Relaxed structures from a DFT study of interstitial O in SiC (P63mc)

They can include metastable forms and reference structures, such as a clean host or a free molecule. Learned potentials proposed many of the starting structures, and made any amorphous part.

A periodic cell (C92OSi92, charge -1, atomic moments summing to 0.3 μB), relaxed in r2SCAN:
185
Lattice="1.5389 7.9964 10.0772 10.7724 7.9964 0 -9.2335 10.6619 0" pbc="T T T"
Si -1.539 2.669 0.004
Si 1.536 2.671 0.007
Si -3.077 5.332 -0.001
Si 3.076 5.335 0.001
Si 6.151 5.329 0.004
Si 7.703 7.992 -0.001
Si 6.168 10.653 0.002
Si -4.633 13.322 0.011
Si -1.551 13.309 0
Si 4.627 13.308 0.002
C 1.538 18.256 1.748
C 1.581 2.744 1.871
C 0.002 5.375 1.875
C 3.09 5.36 1.887
C -4.622 7.99 1.883
C -1.545 8.004 1.883
C 1.548 8.004 1.883
C 4.632 8 1.885
C 7.719 7.975 1.885
C -6.183 10.646 1.885
C -3.094 10.649 1.885
C -0.004 10.646 1.883
C 3.086 10.647 1.885
C 6.172 10.647 1.891
C 9.19 10.732 1.869
C -4.631 13.316 1.897
C -1.558 13.282 1.888
C 1.542 13.284 1.884
C 4.639 13.283 1.887
C 7.69 13.35 1.886
C -0.039 15.866 1.87
C 3.117 15.868 1.87
C -3.081 15.982 1.889
Si -1.53 4.486 2.528
Si 1.536 4.492 2.527
Si -3.081 7.118 2.515
Si 0.001 7.13 2.504
Si 3.091 7.122 2.514
Si 6.165 7.102 2.516
Si -4.632 9.765 2.515
Si -1.548 9.769 2.514
Si 1.543 9.768 2.514
Si 4.633 9.772 2.517
Si 7.725 9.768 2.517
Si -6.19 12.44 2.519
Si -3.098 12.42 2.517
Si -0.006 12.415 2.512
Si 3.09 12.415 2.514
Si 6.177 12.42 2.518
Si -1.568 15.045 2.513
Si 4.643 15.045 2.512
Si -4.625 15.102 2.518
Si 1.54 15.051 2.509
Si -0.047 17.612 2.481
Si 3.122 17.613 2.482
Si 10.772 10.264 2.714
O 1.558 19.303 2.697
C 1.559 4.484 4.425
C 0.001 7.122 4.405
C 3.088 7.122 4.411
C -4.621 9.774 4.408
C -1.54 9.777 4.409
C 1.542 9.776 4.41
C 4.624 9.775 4.413
C 7.713 9.78 4.42
C -6.176 12.446 4.42
C -3.083 12.433 4.411
C 0 12.435 4.409
C 3.081 12.434 4.41
C 6.161 12.436 4.414
C 9.215 12.479 4.426
C -4.617 15.102 4.412
C -1.543 15.093 4.408
C 1.539 15.091 4.404
C 4.62 15.094 4.408
C 7.692 15.117 4.413
C -3.075 17.77 4.41
C 0.001 17.755 4.376
C 3.077 17.753 4.377
C 1.539 20.614 4.585
Si 1.54 18.729 4.936
Si 0 5.344 5.034
Si -1.539 8.002 5.034
Si 1.542 7.999 5.032
Si 4.624 8.001 5.037
Si -3.082 10.659 5.034
Si 0 10.661 5.033
Si 3.083 10.661 5.036
Si 6.166 10.66 5.037
Si -4.625 13.322 5.032
Si -1.541 13.32 5.034
Si 1.541 13.322 5.035
Si 4.621 13.322 5.035
Si 7.684 13.346 5.044
Si -6.141 16.01 5.039
Si -3.078 15.989 5.031
Si 0.004 15.99 5.028
Si 3.074 15.99 5.029
Si 6.152 15.995 5.033
Si -1.526 18.656 5.021
Si 4.603 18.657 5.021
Si 9.21 10.725 5.106
Si 3.1 21.387 5.105
C 1.541 7.99 6.924
C -3.077 10.657 6.921
C 0.001 10.662 6.921
C 3.077 10.663 6.924
C 6.156 10.662 6.929
C -4.612 13.321 6.923
C -1.537 13.324 6.92
C 1.539 13.326 6.922
C 4.616 13.326 6.923
C 7.687 13.333 6.935
C 10.768 13.323 6.922
C -6.143 15.989 6.927
C -3.075 15.989 6.922
C 0.001 15.991 6.916
C 3.076 15.992 6.917
C 6.152 15.994 6.922
C 9.235 15.99 6.924
C -4.613 18.658 6.926
C -1.536 18.655 6.916
C 1.538 18.669 6.885
C 4.613 18.655 6.915
C -0.028 21.341 6.974
C 3.101 21.34 6.972
Si -7.692 16.862 7.544
Si 1.538 16.895 7.536
Si 0.002 19.544 7.548
Si 3.074 19.544 7.547
Si 0 8.886 7.553
Si 3.08 8.886 7.554
Si -1.54 11.55 7.556
Si 1.538 11.552 7.56
Si 4.617 11.551 7.558
Si 7.679 11.559 7.584
Si -3.076 14.211 7.554
Si 0 14.216 7.552
Si 3.078 14.217 7.553
Si 6.152 14.219 7.559
Si 9.232 14.213 7.56
Si -4.612 16.881 7.557
Si -1.537 16.879 7.551
Si 4.613 16.881 7.551
Si 7.694 16.878 7.556
Si -3.074 19.546 7.555
Si 6.155 19.538 7.552
Si 1.536 22.208 7.567
Si 4.634 22.209 7.574
C 3.072 8.884 9.448
C -1.539 11.553 9.444
C 4.614 11.554 9.447
C -3.079 14.21 9.447
C -0.005 14.217 9.443
C 3.08 14.216 9.443
C -1.543 16.877 9.446
C 1.538 16.878 9.44
C 4.619 16.876 9.446
C 7.701 16.875 9.448
C 10.778 16.879 9.447
C -0.004 19.533 9.447
C 3.078 19.532 9.446
C 6.16 19.532 9.447
C 3.079 24.826 9.426
C 1.537 11.557 9.451
C 6.155 14.216 9.451
C 9.237 14.206 9.455
C -4.621 16.874 9.45
C -3.083 19.543 9.45
C -1.553 22.21 9.471
C 1.533 22.186 9.452
C 4.629 22.186 9.455
Si 1.539 7.951 10.01
Si 1.538 13.341 10.075
Si -3.08 15.986 10.073
Si -0.001 15.99 10.071
Si 3.077 15.989 10.071
Si 6.16 15.991 10.075
Si 1.537 18.649 10.07
Si 4.619 18.648 10.073
Si -4.625 18.656 10.076
Si -1.545 18.652 10.073
Si 3.08 21.304 10.073
Si 1.533 23.951 10.067
Si 4.625 23.952 10.07

A periodic cell (C48OSi48, charge -2), relaxed in r2SCAN:
97
Lattice="0 0 10.0772 9.2335 5.3309 0 0 10.6619 0" pbc="T T T"
Si 1.523 2.656 0.024
Si 3.091 5.334 -0.001
Si 6.16 5.332 -0.001
Si 4.625 8.032 0.025
Si 7.731 13.316 0.025
C 0.008 0.005 1.884
C 1.527 2.659 1.905
C 0.009 5.336 1.884
C 3.08 5.339 1.899
C 6.17 5.34 1.899
C 1.546 8.002 1.885
C 4.625 8.024 1.906
C 7.704 8.001 1.884
C 3.086 10.667 1.885
C 6.165 10.666 1.885
C 4.625 13.325 1.898
C 7.722 13.32 1.906
Si 3.075 1.779 2.519
Si 1.538 4.439 2.519
Si 4.623 4.447 2.527
Si 0.014 7.107 2.534
Si 3.087 7.122 2.518
Si 6.16 7.123 2.519
Si 9.232 7.107 2.535
Si 1.546 9.778 2.517
Si 4.624 9.787 2.534
Si 7.703 9.778 2.518
Si 6.173 12.441 2.518
Si 7.708 15.101 2.519
C 0.002 1.78 4.425
C 3.072 1.773 4.398
C 1.532 4.44 4.398
C 4.624 4.447 4.42
C 0.011 7.11 4.424
C 3.083 7.129 4.398
C 6.163 7.13 4.398
C 1.546 9.778 4.41
C 4.624 9.783 4.423
C 7.702 9.778 4.41
C 6.176 12.433 4.398
C 7.715 15.101 4.398
Si 0.007 5.334 5.047
Si 3.062 5.35 5.024
Si 6.189 5.351 5.026
Si 1.548 8.004 5.046
Si 7.7 8.003 5.049
Si 0.008 10.665 5.047
Si 3.084 10.667 5.047
Si 6.166 10.666 5.047
Si 4.625 13.303 5.024
Si 1.552 2.673 5.058
Si 4.624 7.996 5.059
Si 7.697 13.335 5.058
C 2.958 5.411 6.835
C 6.295 5.411 6.834
C 4.626 13.183 6.834
C 1.568 2.681 6.936
C 1.526 8.024 6.929
C 4.623 7.979 6.936
C 7.722 8.023 6.933
C 3.078 10.64 6.93
C 6.173 10.636 6.931
C 0.037 10.672 6.932
C 9.213 10.674 6.93
C 7.682 13.343 6.936
Si 1.512 6.246 7.53
Si 7.74 6.245 7.53
Si 4.625 11.514 7.53
Si 1.566 0.908 7.556
Si 0.032 3.568 7.555
Si 3.195 3.621 7.577
Si 6.06 3.619 7.577
Si 4.625 6.102 7.577
Si 3.09 8.869 7.556
Si 6.16 8.866 7.556
Si 7.686 11.569 7.555
Si 9.221 14.229 7.555
O 4.628 4.448 8.069
C 1.542 6.228 9.442
C 7.711 6.229 9.442
C 4.626 11.547 9.443
C 3.025 3.523 9.517
C 0.004 3.557 9.455
C 4.627 6.299 9.517
C 0.017 8.887 9.456
C 3.085 8.897 9.457
C 6.166 8.897 9.457
C 7.711 11.549 9.456
C 1.545 11.551 9.457
C 6.232 14.184 9.518
Si 4.627 2.675 10.076
Si 0.012 5.332 10.069
Si 1.551 8 10.069
Si 7.7 8 10.069
Si 0.006 10.664 10.068
Si 3.086 10.67 10.069
Si 6.166 10.671 10.069

A periodic cell (C92OSi92), relaxed in r2SCAN:
185
Lattice="1.5389 7.9964 10.0772 10.7724 7.9964 0 -9.2335 10.6619 0" pbc="T T T"
Si 1.535 2.673 0.001
Si 1.542 7.997 0
Si 7.681 7.982 0
Si -4.609 13.348 0.002
Si -1.538 13.337 0.007
Si -0.009 15.993 0.005
Si 3.003 5.315 0.126
Si 6.165 5.326 0.121
Si 4.598 8.067 0.117
C 1.536 2.669 1.893
C 0.009 5.332 1.873
C -4.615 8.002 1.869
C -1.534 7.999 1.873
C 1.541 7.995 1.892
C 7.691 7.992 1.893
C 9.234 10.649 1.87
C -6.157 10.669 1.881
C -3.073 10.668 1.88
C 0.003 10.662 1.887
C 3.079 10.66 1.885
C 6.153 10.656 1.879
C -4.613 13.336 1.895
C -1.531 13.328 1.9
C 1.538 13.33 1.882
C 4.615 13.327 1.87
C 7.701 13.323 1.867
C 0.005 15.989 1.899
C 3.079 15.995 1.878
C 1.539 18.655 1.886
C 3.049 5.321 1.985
C 4.613 8.027 1.979
C -3.033 15.969 1.997
Si -1.521 4.429 2.477
Si -3.073 7.112 2.484
Si -0.001 7.106 2.515
Si -4.615 9.784 2.497
Si -1.537 9.774 2.513
Si 1.54 9.774 2.52
Si 7.694 9.772 2.515
Si 10.772 9.768 2.516
Si -6.154 12.444 2.519
Si -3.072 12.442 2.522
Si 0.003 12.438 2.52
Si 3.072 12.437 2.499
Si 6.155 12.434 2.487
Si 1.545 15.105 2.517
Si 4.617 15.107 2.492
Si 0.001 17.766 2.523
Si 3.08 17.77 2.514
Si 1.523 4.434 2.561
Si 3.069 7.115 2.563
Si 6.164 7.105 2.558
Si 4.617 9.794 2.558
Si -4.607 15.103 2.56
Si -1.513 15.093 2.57
C 9.274 12.415 4.344
C 1.535 4.435 4.442
C 0.003 7.104 4.411
C 3.078 7.111 4.444
C -4.614 9.792 4.384
C -1.536 9.772 4.409
C 1.542 9.77 4.416
C 4.618 9.788 4.44
C 7.695 9.774 4.412
C -6.153 12.443 4.415
C -3.074 12.442 4.418
C 0.002 12.435 4.416
C 3.063 12.431 4.385
C 6.159 12.436 4.369
C -4.614 15.104 4.445
C 1.543 15.105 4.413
C 4.616 15.108 4.38
C 7.702 15.107 4.366
C -3.075 17.773 4.444
C -0.001 17.768 4.419
C 3.08 17.77 4.41
C 1.543 20.428 4.411
C -1.521 15.096 4.452
Si 7.747 13.3 4.905
Si 0.001 5.324 5.037
Si -1.54 7.993 5.025
Si 1.538 7.996 5.049
Si -3.075 10.664 5.031
Si 0.002 10.659 5.037
Si 3.076 10.666 5.044
Si 6.16 10.673 5.039
Si 9.241 10.66 5.026
Si -4.614 13.328 5.048
Si 1.539 13.327 5.033
Si 4.597 13.316 4.961
Si 3.082 15.994 5.028
Si 6.159 16.016 4.962
Si -1.537 18.662 5.049
Si 1.54 18.655 5.038
Si 4.618 18.661 5.031
Si 3.077 21.318 5.047
Si 4.619 8.004 5.057
Si -1.532 13.323 5.051
Si -6.156 15.991 5.057
Si -3.07 15.992 5.056
Si 0.008 15.992 5.052
C 7.776 13.284 6.725
C 4.6 13.325 6.841
C 6.153 16.007 6.847
C 1.536 7.999 6.933
C -3.08 10.652 6.922
C -0.001 10.657 6.926
C 3.081 10.673 6.932
C 6.163 10.679 6.931
C -4.614 13.324 6.932
C -1.537 13.321 6.934
C 1.546 13.328 6.923
C 10.774 13.326 6.926
C -6.155 15.994 6.94
C -3.074 15.995 6.94
C 0.007 15.996 6.935
C 3.083 15.992 6.922
C 9.227 15.985 6.919
C -4.615 18.668 6.94
C -1.535 18.667 6.935
C 1.543 18.657 6.927
C 4.621 18.652 6.922
C 0.008 21.325 6.919
C 3.082 21.319 6.932
Si 6.203 14.187 7.138
Si 7.707 11.574 7.54
Si 3.091 14.218 7.546
Si 9.22 14.2 7.537
Si 4.623 16.872 7.548
Si 7.686 16.865 7.548
Si -0.007 8.878 7.557
Si 3.076 8.893 7.562
Si -1.541 11.543 7.555
Si 1.538 11.55 7.557
Si 4.625 11.571 7.555
Si -3.076 14.215 7.558
Si 0.004 14.216 7.555
Si -7.698 16.881 7.561
Si -4.616 16.887 7.561
Si -1.535 16.888 7.56
Si 1.545 16.883 7.558
Si 3.082 19.544 7.558
Si 6.157 19.543 7.554
Si -3.074 19.561 7.564
Si 0.007 19.554 7.558
Si 1.542 22.212 7.559
Si 4.619 22.212 7.56
O 6.621 13.908 8.655
C -1.545 11.542 9.446
C 1.531 11.55 9.45
C -3.08 14.218 9.448
C -0.004 14.217 9.447
C 3.073 14.213 9.448
C 7.673 16.865 9.45
C 10.759 16.873 9.449
C 6.155 19.546 9.447
C 4.616 22.215 9.45
C 3.072 8.893 9.456
C 4.617 11.579 9.46
C 9.212 14.203 9.46
C -4.619 16.888 9.452
C -1.536 16.889 9.451
C 1.546 16.884 9.451
C 4.619 16.889 9.451
C -3.078 19.562 9.457
C 0.005 19.556 9.453
C 3.079 19.551 9.452
C -1.531 22.235 9.464
C 1.541 22.215 9.453
C 3.07 24.879 9.453
C 6.097 14.247 9.93
Si -0.006 10.651 10.067
Si -1.542 13.324 10.061
Si 1.533 13.328 10.066
Si -3.079 15.999 10.063
Si 0.004 15.997 10.067
Si 12.304 15.993 10.075
Si -4.618 18.668 10.072
Si -1.536 18.669 10.071
Si 1.542 18.662 10.076
Si 4.614 18.665 10.072
Si 7.688 18.65 10.069
Si 3.076 21.329 10.073
Si 6.153 21.325 10.064
Si 4.612 23.993 10.07

A periodic cell (C48OSi48), relaxed in r2SCAN:
97
Lattice="0 0 10.0772 9.2335 5.3309 0 0 10.6619 0" pbc="T T T"
Si 0.002 5.334 0.002
Si 3.082 5.33 0.003
Si 6.164 5.32 0.005
Si 4.614 7.997 0.006
Si 7.707 7.994 0.004
Si 6.159 10.658 0.003
Si 4.616 13.324 0.001
O 0.478 10.36 1.071
C 1.526 2.65 1.881
C 4.609 2.669 1.887
C 3.069 5.33 1.885
C 6.143 5.331 1.895
C 1.53 8.006 1.903
C 4.612 7.999 1.891
C 7.687 8.006 1.894
C 3.062 10.664 1.903
C 6.15 10.668 1.885
C 9.225 10.667 1.887
C 7.702 13.348 1.881
C 9.187 5.359 2.332
Si 3.07 1.772 2.523
Si 1.531 4.444 2.506
Si 4.601 4.443 2.518
Si -0.001 7.114 2.523
Si 3.07 7.104 2.517
Si 6.148 7.11 2.526
Si 4.612 9.778 2.517
Si 7.684 9.784 2.518
Si 6.15 12.443 2.506
Si 7.622 4.422 2.622
Si 9.215 7.179 2.617
Si 1.56 9.76 2.632
C 4.614 4.436 4.413
C 1.541 4.451 4.399
C 0.002 7.111 4.417
C 3.094 7.094 4.407
C 6.162 7.103 4.423
C 4.634 9.765 4.407
C 7.697 9.776 4.413
C 3.075 12.434 4.416
C 6.149 12.43 4.398
C 7.667 4.428 4.489
C 9.232 7.136 4.485
C 1.593 9.741 4.508
Si 1.55 2.688 5.038
Si 0.004 5.333 5.035
Si 3.082 5.326 5.037
Si 1.566 7.969 5.048
Si 4.622 7.992 5.039
Si 0.016 10.651 5.044
Si 3.114 10.652 5.049
Si 6.16 10.659 5.037
Si 4.617 13.321 5.035
Si 7.679 13.305 5.039
Si 6.139 5.329 5.06
Si 7.688 8.01 5.059
C 1.551 2.696 6.902
C 0.005 5.328 6.926
C 3.085 5.327 6.928
C 6.143 5.33 6.936
C 1.565 7.963 6.912
C 4.62 7.993 6.93
C 7.689 8.007 6.935
C 0.011 10.656 6.936
C 3.118 10.655 6.913
C 6.162 10.656 6.928
C 4.622 13.323 6.926
C 7.675 13.3 6.901
Si 7.675 6.231 7.525
Si 0.004 8.819 7.464
Si 1.598 11.58 7.467
Si 0.006 3.555 7.555
Si 3.09 3.556 7.56
Si 1.547 6.206 7.568
Si 4.614 6.221 7.569
Si 3.081 8.883 7.556
Si 6.153 8.886 7.569
Si 4.633 11.55 7.568
Si 7.698 11.539 7.561
Si 6.159 14.21 7.555
C 1.607 0.935 9.307
C 9.229 14.133 9.302
C 0.003 3.556 9.45
C 7.693 6.221 9.426
C 6.157 14.213 9.449
C 3.082 3.555 9.455
C 1.547 6.217 9.462
C 4.625 6.22 9.462
C 3.075 8.887 9.454
C 6.16 8.878 9.461
C 4.623 11.545 9.462
C 7.696 11.547 9.456
Si 0.05 10.632 9.61
Si 1.536 2.657 10.056
Si 1.528 8.005 10.073
Si 3.064 10.666 10.073
Si 7.702 13.335 10.056

A periodic cell (C48OSi48), relaxed in HSE06:
97
Lattice="0 0 10.0772 9.2335 5.3309 0 0 10.6619 0" pbc="T T T"
Si 4.631 7.99 0
C 0.011 10.232 1.737
C 1.57 2.748 1.887
C 0.012 5.323 1.888
C 3.139 5.322 1.875
C 6.199 5.32 1.879
C 1.604 7.875 1.861
C 4.647 7.984 1.889
C 7.687 8.072 1.889
C 3.062 10.653 1.877
C 6.121 10.656 1.877
C 7.66 13.206 1.862
C 4.612 13.313 1.886
Si 3.058 1.778 2.53
Si 4.649 4.427 2.515
Si 1.595 4.505 2.519
Si 0.014 7.082 2.509
Si 3.136 7.066 2.516
Si 6.196 7.106 2.532
Si 1.605 9.613 2.475
Si 4.608 9.761 2.515
Si 7.663 9.832 2.519
Si 6.124 12.401 2.515
Si 7.653 14.943 2.476
O 0.031 0.603 2.692
Si 0.014 2.195 2.695
C 3.072 1.795 4.422
C 1.571 4.491 4.415
C 4.636 4.456 4.408
C 0.014 7.12 4.402
C 3.107 7.122 4.409
C 6.187 7.128 4.424
C 1.55 9.768 4.371
C 4.625 9.788 4.409
C 7.688 9.822 4.416
C 6.156 12.454 4.408
C 7.71 15.102 4.371
C 0.013 1.977 4.559
Si 0.015 0.076 4.929
Si 4.624 2.68 5.034
Si 6.186 5.338 5.022
Si 0.014 5.354 5.035
Si 3.109 5.357 5.039
Si 1.555 8.007 5.025
Si 4.637 8.012 5.035
Si 3.076 10.669 5.021
Si 6.152 10.689 5.04
Si 7.708 13.338 5.024
Si 1.582 2.74 5.103
Si 7.68 8.073 5.104
C 0.014 0.018 6.879
C 4.633 2.674 6.922
C 0.014 5.337 6.921
C 3.103 5.34 6.925
C 6.178 5.338 6.915
C 1.557 7.995 6.908
C 4.63 8.005 6.924
C 3.085 10.665 6.914
C 6.159 10.671 6.926
C 7.703 13.328 6.908
C 1.575 2.693 6.969
C 7.688 8.025 6.97
Si 1.55 0.898 7.543
Si 1.558 6.219 7.546
Si 7.715 6.23 7.544
Si 0.015 8.888 7.51
Si 3.088 8.889 7.548
Si 4.622 11.559 7.549
Si 7.705 11.552 7.545
Si 6.174 14.222 7.548
Si 0.016 3.567 7.569
Si 3.11 3.569 7.574
Si 4.64 6.228 7.552
Si 6.154 8.9 7.576
C 1.546 0.892 9.45
C 1.56 6.198 9.437
C 4.644 6.218 9.446
C 0.016 8.835 9.403
C 3.091 8.878 9.446
C 4.621 11.549 9.444
C 7.703 11.53 9.437
C 6.174 14.21 9.445
C 0.014 3.559 9.457
C 3.102 3.553 9.46
C 7.719 6.223 9.451
C 6.162 8.885 9.462
Si 0.015 10.607 9.996
Si 1.549 2.676 10.074
Si 0.014 5.329 10.073
Si 3.107 5.327 10.067
Si 6.181 5.327 10.068
Si 1.561 7.964 10.054
Si 7.713 8.007 10.075
Si 3.082 10.657 10.067
Si 6.154 10.659 10.069
Si 4.631 13.321 10.075
Si 7.701 13.296 10.054

A periodic cell (C48OSi48, charge -1, net moment 1 μB), relaxed in HSE06:
97
Lattice="0 0 10.0772 9.2335 5.3309 0 0 10.6619 0" pbc="T T T"
Si 1.557 2.667 0.004
Si 4.635 7.99 0.003
Si 7.704 8 0.002
Si 4.626 13.322 0.004
C 0.01 10.266 1.751
C 1.596 2.734 1.87
C 0.013 5.334 1.872
C 3.128 5.323 1.881
C 6.193 5.317 1.88
C 1.598 7.886 1.862
C 4.641 7.984 1.888
C 7.666 8.058 1.866
C 3.067 10.647 1.88
C 6.127 10.655 1.881
C 7.664 13.217 1.861
C 4.62 13.314 1.889
Si 3.062 1.776 2.512
Si 4.644 4.426 2.514
Si 1.563 4.478 2.521
Si 0.012 7.082 2.494
Si 3.129 7.071 2.515
Si 6.196 7.107 2.514
Si 1.603 9.623 2.478
Si 4.611 9.759 2.516
Si 7.695 9.806 2.518
Si 6.13 12.403 2.515
Si 7.653 14.955 2.479
O 0.034 0.642 2.701
Si 0.015 2.263 2.714
C 3.075 1.794 4.417
C 1.572 4.486 4.42
C 4.636 4.454 4.409
C 0.015 7.118 4.395
C 3.106 7.121 4.41
C 6.19 7.125 4.417
C 1.552 9.769 4.374
C 4.624 9.784 4.411
C 7.689 9.817 4.416
C 6.159 12.454 4.409
C 7.712 15.104 4.375
C 0.015 1.962 4.584
Si 0.017 0.08 4.933
Si 4.625 2.677 5.031
Si 0.014 5.347 5.03
Si 6.185 5.338 5.019
Si 3.107 5.353 5.035
Si 1.553 8.005 5.021
Si 4.641 8.007 5.03
Si 3.077 10.671 5.019
Si 6.155 10.685 5.034
Si 7.711 13.337 5.019
Si 1.579 2.733 5.105
Si 7.685 8.068 5.106
C 0.013 0.01 6.883
C 0.014 5.335 6.92
C 3.101 5.339 6.923
C 6.177 5.334 6.914
C 1.557 7.996 6.907
C 4.628 8.003 6.921
C 3.084 10.665 6.914
C 6.157 10.67 6.921
C 4.633 13.334 6.922
C 7.706 13.327 6.906
C 1.576 2.692 6.974
C 7.685 8.022 6.974
Si 1.546 0.894 7.546
Si 1.558 6.22 7.545
Si 4.639 6.226 7.55
Si 7.715 6.225 7.548
Si 0.015 8.887 7.518
Si 7.704 11.55 7.543
Si 6.175 14.218 7.55
Si 0.014 3.564 7.574
Si 3.111 3.569 7.575
Si 3.089 8.888 7.55
Si 6.151 8.901 7.575
Si 4.623 11.556 7.551
C 1.564 6.199 9.433
C 4.644 6.218 9.443
C 7.717 6.218 9.447
C 0.016 8.838 9.41
C 3.092 8.879 9.445
C 1.545 11.548 9.445
C 4.62 11.55 9.446
C 7.699 11.531 9.43
C 6.173 14.209 9.446
C 0.015 3.558 9.46
C 3.103 3.557 9.456
C 6.159 8.889 9.455
Si 0.014 10.615 10.005
Si 0.012 5.335 10.072
Si 3.105 5.326 10.074
Si 6.179 5.328 10.072
Si 1.56 7.965 10.056
Si 3.08 10.661 10.072
Si 6.156 10.658 10.073
Si 7.702 13.295 10.056

A periodic cell (C48OSi48, charge -2), relaxed in HSE06:
97
Lattice="0 0 10.0772 9.2335 5.3309 0 0 10.6619 0" pbc="T T T"
C 4.636 2.676 1.85
C 1.538 2.669 1.857
C -0.001 5.328 1.883
C 3.079 5.33 1.882
C 6.157 5.332 1.88
C 9.229 5.328 1.857
C 1.539 7.975 1.851
C 4.616 7.996 1.881
C 7.677 8.006 1.851
C 3.08 10.66 1.856
C 6.155 10.662 1.881
C 7.696 13.326 1.882
Si 3.094 1.786 2.48
Si 1.539 4.43 2.527
Si 4.62 4.44 2.512
Si 7.702 4.447 2.527
Si 0.003 7.104 2.512
Si 3.074 7.105 2.512
Si 6.154 7.111 2.512
Si 9.216 7.116 2.481
Si 1.538 9.753 2.48
Si 4.605 9.779 2.525
Si 7.689 9.771 2.512
Si 6.155 12.442 2.512
C 3.167 1.829 4.318
C 9.144 7.159 4.318
C 1.538 9.67 4.318
C 1.538 4.426 4.411
C 4.631 4.454 4.404
C 3.082 7.087 4.404
C 6.138 7.114 4.403
C 4.602 9.78 4.409
C 7.679 9.786 4.403
C 6.174 12.443 4.404
C 9.23 12.419 4.404
C 7.709 15.112 4.411
Si 0.004 5.313 5.026
Si 3.075 5.312 5.024
Si 6.173 5.336 5.024
Si 1.54 7.975 5.008
Si 4.605 8.008 5.024
Si 7.677 8.007 5.009
Si 6.138 10.666 5.024
Si 4.636 13.337 5.007
Si 7.709 13.339 5.024
Si 0.083 0.047 5.064
Si 1.539 2.569 5.063
Si 2.995 10.71 5.061
O 1.54 11.549 5.679
C 3.087 5.347 6.917
C 6.141 5.33 6.914
C 1.54 7.999 6.912
C 4.625 7.982 6.916
C 7.697 7.995 6.913
C 6.173 10.659 6.917
C 9.228 10.675 6.918
C 4.616 13.325 6.912
C 7.687 13.31 6.915
C 1.541 2.781 6.999
C 3.176 10.605 6.999
C 9.131 15.932 7.001
Si 1.537 0.889 7.452
Si 1.541 6.223 7.537
Si 4.62 6.22 7.54
Si 6.158 8.883 7.536
Si 7.697 11.547 7.541
Si 6.157 14.215 7.536
Si 3.083 3.579 7.56
Si 7.674 6.209 7.563
Si 3.098 8.872 7.56
Si 9.232 8.907 7.562
Si 4.64 11.54 7.56
Si 9.214 14.2 7.563
C 1.54 0.89 9.423
C 1.541 6.205 9.434
C 4.619 6.221 9.444
C 6.144 8.893 9.434
C 7.697 11.549 9.444
C 6.172 14.223 9.434
C 3.096 3.562 9.452
C 7.683 6.231 9.455
C 0.005 8.867 9.455
C 3.077 8.87 9.452
C 9.22 8.892 9.455
C 4.632 11.56 9.452
Si 1.542 2.656 10.047
Si 0.01 10.666 10.047
Si 3.069 10.668 10.047
Si 0 5.327 10.074
Si 3.081 5.328 10.072
Si 6.158 5.334 10.071
Si 1.541 7.979 10.06
Si 4.612 7.997 10.072
Si 7.679 8.006 10.059
Si 6.154 10.666 10.072
Si 4.633 13.335 10.058
Si 7.7 13.325 10.072

A periodic cell (C48OSi48, charge -1, net moment 1 μB), relaxed in HSE06:
97
Lattice="0 0 10.0772 9.2335 5.3309 0 0 10.6619 0" pbc="T T T"
C 1.543 7.971 1.846
C 4.64 13.337 1.846
C 1.541 2.667 1.864
C 0.001 5.327 1.882
C 3.079 5.327 1.879
C 6.159 5.332 1.881
C 4.618 7.995 1.873
C 7.691 7.999 1.874
C 0 10.658 1.864
C 3.082 10.66 1.854
C 6.157 10.662 1.873
C 7.699 13.328 1.879
Si 0.005 1.773 2.502
Si 3.101 1.791 2.468
Si 1.54 4.432 2.524
Si 4.622 4.441 2.507
Si 0.003 7.102 2.507
Si 3.078 7.101 2.505
Si 6.158 7.108 2.512
Si 1.537 9.745 2.468
Si 4.613 9.774 2.506
Si 7.694 9.77 2.511
Si 6.16 12.441 2.505
Si 7.703 15.107 2.524
C 1.544 9.667 4.308
C 3.171 12.488 4.31
C 1.544 4.423 4.413
C 4.634 4.453 4.399
C 0 7.087 4.399
C 3.089 7.087 4.398
C 6.156 7.111 4.403
C 9.205 7.125 4.376
C 4.617 9.773 4.393
C 7.692 9.773 4.403
C 6.177 12.44 4.398
C 7.714 15.109 4.413
Si 0.006 5.315 5.024
Si 3.081 5.316 5.021
Si 6.174 5.335 5.023
Si 1.543 7.967 4.999
Si 4.614 8.001 5.015
Si 7.693 7.998 5.028
Si 3.031 10.688 4.977
Si 6.15 10.663 5.016
Si 4.644 13.339 4.999
Si 7.71 13.333 5.021
Si 1.58 2.598 5.077
Si 0.081 10.661 5.078
O 1.634 11.492 5.759
C 4.605 2.685 6.904
C 6.126 5.342 6.913
C 3.074 5.352 6.913
C 1.516 7.998 6.903
C 4.61 8 6.908
C 7.685 8.003 6.922
C 6.151 10.666 6.908
C 9.21 10.683 6.914
C 7.676 13.32 6.912
C 1.523 2.789 7.003
C 9.117 5.283 7.005
C 3.159 10.616 6.968
Si 1.472 0.928 7.513
Si 6.151 3.567 7.537
Si 1.526 6.221 7.537
Si 4.603 6.227 7.541
Si 3.058 8.851 7.547
Si 6.145 8.892 7.542
Si 4.638 11.585 7.548
Si 7.681 11.559 7.542
Si 3.072 3.59 7.567
Si 7.651 6.219 7.569
Si 9.213 8.924 7.568
Si 9.199 14.205 7.568
C 1.532 0.895 9.438
C 6.165 3.565 9.431
C 1.536 6.21 9.431
C 4.613 6.224 9.441
C 3.07 8.879 9.436
C 6.145 8.893 9.439
C 4.62 11.563 9.437
C 7.691 11.554 9.441
C 3.089 3.565 9.454
C 7.678 6.233 9.458
C 9.217 8.896 9.457
C 9.232 14.204 9.455
Si 3.068 10.669 10.048
Si 1.536 2.669 10.057
Si 4.629 2.68 10.055
Si 3.076 5.333 10.071
Si 6.152 5.337 10.073
Si 9.23 5.334 10.056
Si 1.534 7.98 10.056
Si 4.611 7.999 10.064
Si 7.684 8.005 10.071
Si 6.152 10.667 10.064
Si 9.228 10.664 10.073
Si 7.693 13.329 10.071
